Relaxed structures: F-43m ZnTe(110) on F-43m TiPtGe(110)

3 cells of ZnTe(110) on 3 of TiPtGe(110), with [1-1-2] along [1-1-2]; the film is strained by −2.4% and −2.4% in the plane and +1.9% along its normal. The learned potential PET-MAD placed the film on the substrate, for up to three pairs of terminations. DFT then relaxed up to 6 Å on each side of the interface, with the rest of the substrate held and the rest of the film rigid, and the same atoms of each slab alone.

The interface (33 Ge, 33 Pt, 27 Te, 33 Ti and 27 Zn atoms), relaxed in r2SCAN+rVV10:
153
Lattice="4.1981 5.937 0 -8.3962 5.937 0 0 0 56" pbc="T T F"
Ge -4.197 2.986 7.491
Ge 0.001 2.986 7.491
Ge -4.197 8.923 7.491
Ti -4.196 5.911 7.584
Ti 0.002 5.911 7.584
Ti -4.196 11.848 7.584
Pt -2.098 4.435 7.657
Pt 2.1 4.435 7.657
Pt -2.098 10.372 7.657
Pt -0.002 1.472 9.648
Ti -2.098 2.956 9.613
Pt -4.2 7.409 9.648
Pt -0.002 7.409 9.648
Ti -6.296 8.893 9.613
Ti -2.098 8.893 9.613
Ge -6.296 5.959 9.652
Ge -2.098 5.959 9.652
Ge 2.1 5.959 9.652
Ti 0.001 0.004 11.732
Ge -4.198 2.973 11.732
Ge 0 2.973 11.732
Pt -6.299 4.459 11.717
Pt -2.101 4.459 11.717
Pt 2.098 4.459 11.717
Ti -4.197 5.941 11.732
Ti 0.001 5.941 11.732
Ge -4.198 8.91 11.732
Pt 0 1.484 13.816
Ti -2.099 2.969 13.816
Ti 2.099 2.969 13.816
Ge -6.297 5.937 13.816
Ge -2.099 5.937 13.816
Ge 2.099 5.937 13.816
Pt -4.198 7.421 13.816
Pt 0 7.421 13.816
Ti -2.099 8.905 13.816
Ti 0 0 15.915
Ge -4.198 2.969 15.915
Ge 0 2.969 15.915
Pt -6.297 4.453 15.915
Pt -2.099 4.453 15.915
Pt 2.099 4.453 15.915
Ti -4.198 5.937 15.915
Ti 0 5.937 15.915
Ge -4.198 8.905 15.915
Pt 0 1.484 18.014
Ti -2.099 2.969 18.014
Ti 2.099 2.969 18.014
Ge -6.297 5.937 18.014
Ge -2.099 5.937 18.014
Ge 2.099 5.937 18.014
Pt -4.198 7.421 18.014
Pt 0 7.421 18.014
Ti -2.099 8.905 18.014
Ti 0 0 20.113
Ge -4.198 2.969 20.113
Ge 0 2.969 20.113
Pt -6.297 4.453 20.113
Pt -2.099 4.453 20.113
Pt 2.099 4.453 20.113
Ti -4.198 5.937 20.113
Ti 0 5.937 20.113
Ge -4.198 8.905 20.113
Pt 0 1.484 22.212
Ti -2.099 2.969 22.212
Ti 2.099 2.969 22.212
Ge -6.297 5.937 22.212
Ge -2.099 5.937 22.212
Ge 2.099 5.937 22.212
Pt -4.198 7.421 22.212
Pt 0 7.421 22.212
Ti -2.099 8.905 22.212
Ge -0.003 2.962 24.308
Pt -6.295 4.453 24.301
Pt -2.096 4.456 24.3
Pt 2.086 4.459 24.317
Ti -4.197 5.938 24.3
Ti -0.006 5.95 24.328
Ge -4.207 8.914 24.295
Ge 0 8.901 24.316
Ti -4.205 11.857 24.29
Pt -0.013 1.429 26.384
Ti -2.103 2.964 26.393
Ti 2.087 2.97 26.423
Ge 2.069 5.931 26.43
Ge -6.287 5.968 26.372
Ge -2.099 5.983 26.37
Pt -4.204 7.435 26.374
Ti -2.121 8.926 26.415
Pt 0 7.427 26.46
Ge -0.117 2.957 28.389
Ge -4.168 3.201 28.36
Pt -6.34 4.495 28.395
Pt -2.115 4.58 28.403
Ti -0.035 0.049 28.51
Pt 2.084 4.478 28.471
Ge -4.272 8.849 28.534
Ti -0.011 5.955 28.593
Ti -4.183 6.106 28.561
Zn -2.723 8.903 30.442
Zn 0.394 1.902 30.607
Zn -1.586 5.207 30.733
Te -6.019 6.04 30.686
Te -0.341 7.8 30.76
Te 1.132 4.357 31.026
Te -0.873 1.204 32.902
Te -3.813 8.925 32.88
Zn -3.144 2.427 32.977
Zn -4.71 6.48 33.026
Zn 2.625 4.668 33.101
Te -2.585 4.972 33.074
Zn -2.501 9.395 35.117
Zn 0.321 1.609 35.181
Te 1.113 4.082 35.164
Zn -1.082 5.473 35.169
Te -6.007 5.976 35.209
Te -0.339 7.952 35.157
Te -1.038 1.063 37.354
Zn -3.181 2.531 37.354
Zn 2.417 4.51 37.354
Te -2.438 5.021 37.354
Zn -4.58 6.489 37.354
Te -3.837 8.979 37.354
Zn 0.318 1.541 39.547
Te 1.061 4.031 39.546
Zn -1.082 5.499 39.547
Te -5.936 6.01 39.546
Te -0.339 7.989 39.546
Zn -2.481 9.457 39.547
Te -1.038 1.063 41.739
Zn -3.181 2.531 41.739
Zn 2.417 4.51 41.739
Te -2.438 5.021 41.739
Zn -4.58 6.489 41.739
Te -3.837 8.979 41.739
Zn 0.328 1.544 43.895
Zn -1.071 5.502 43.895
Zn -2.471 9.46 43.895
Te 1.08 4.036 43.951
Te -5.917 6.015 43.951
Te -0.319 7.994 43.951
Te -1.048 1.054 46.074
Te -2.448 5.012 46.074
Te -3.847 8.97 46.074
Zn -3.211 2.515 46.218
Zn 2.386 4.494 46.218
Zn -4.61 6.473 46.218
Zn 0.765 1.695 47.772
Zn -0.635 5.653 47.772
Zn -2.034 9.611 47.772
Te 1.229 4.086 48.533
Te -5.768 6.065 48.533
Te -0.171 8.044 48.533

The strained slab of F-43m ZnTe(110) alone (27 Te and 27 Zn atoms), relaxed in r2SCAN+rVV10:
54
Lattice="4.1981 5.937 0 -8.3962 5.937 0 0 0 32" pbc="T T F"
Te 1.217 4.098 7.013
Te -5.78 6.077 7.012
Te -0.182 8.056 7.013
Zn 0.749 1.706 7.775
Zn -0.65 5.664 7.776
Zn -2.05 9.622 7.776
Zn -3.226 2.53 9.332
Zn 2.373 4.508 9.332
Zn -4.625 6.488 9.332
Te -1.062 1.067 9.476
Te -2.462 5.026 9.476
Te -3.86 8.984 9.476
Te 1.062 4.045 11.596
Te -5.935 6.025 11.596
Te -0.338 8.004 11.595
Zn 0.312 1.553 11.653
Zn -1.087 5.511 11.653
Zn -2.487 9.47 11.654
Te -1.062 1.072 13.809
Zn -3.204 2.54 13.809
Zn 2.393 4.519 13.809
Te -2.461 5.03 13.809
Zn -4.604 6.498 13.809
Te -3.861 8.988 13.809
Zn 0.294 1.55 16.002
Te 1.037 4.04 16.001
Zn -1.105 5.508 16.002
Te -5.96 6.019 16.001
Te -0.362 7.998 16.001
Zn -2.505 9.466 16.002
Te -1.062 1.072 18.194
Zn -3.204 2.54 18.194
Zn 2.393 4.519 18.194
Te -2.461 5.03 18.194
Zn -4.604 6.498 18.194
Te -3.861 8.988 18.194
Zn 0.305 1.552 20.35
Te 1.056 4.045 20.406
Zn -1.095 5.51 20.35
Te -5.94 6.024 20.406
Te -0.343 8.003 20.406
Zn -2.494 9.468 20.35
Te -1.072 1.063 22.529
Te -2.471 5.021 22.529
Te -3.871 8.979 22.529
Zn -3.234 2.524 22.673
Zn 2.363 4.503 22.673
Zn -4.634 6.482 22.673
Zn 0.741 1.704 24.227
Zn -0.658 5.662 24.227
Zn -2.058 9.62 24.227
Te 1.205 4.095 24.988
Te -5.792 6.074 24.988
Te -0.194 8.053 24.988
